Relaxed crystal structures

Bi2O3 (P21/c), no spin, relaxed in r2SCAN:
{"group": "P2_1/c", "cell": {"a": 5.868, "b": 8.224, "c": 7.514, "beta": 112.92}, "sites": [["Bi", "4e", 0.5239, 0.1822, 0.3625], ["Bi", "4e", 0.0412, 0.0418, 0.7771], ["O", "4e", 0.7771, 0.3036, 0.7086], ["O", "4e", 0.2351, 0.0478, 0.127], ["O", "4e", 0.2679, 0.0287, 0.509]]}

CdO (Fm-3m), relaxed in r2SCANh:
{"group": "Fm-3m", "cell": {"a": 4.693}, "sites": [["Cd", "4a", 0, 0, 0], ["O", "4b", 0.5, 0.5, 0.5]]}

Cd2TeO5 (P21/c), relaxed in r2SCAN:
{"group": "P2_1/n", "cell": {"a": 11.049, "b": 5.325, "c": 7.454, "beta": 110.53}, "sites": [["Cd", "4e", 0.1538, 0.4845, 0.3094], ["Cd", "4e", 0.8272, 0.4661, 0.172], ["Te", "2a", 0, 0, 0], ["Te", "2d", 0, 0, 0.5], ["O", "4e", 0.9966, 0.1304, 0.2486], ["O", "4e", 0.1021, 0.2856, 0.0067], ["O", "4e", 0.8735, 0.2483, 0.4807], ["O", "4e", 0.1398, 0.2324, 0.6057], ["O", "4e", 0.845, 0.1953, 0.8877]]}
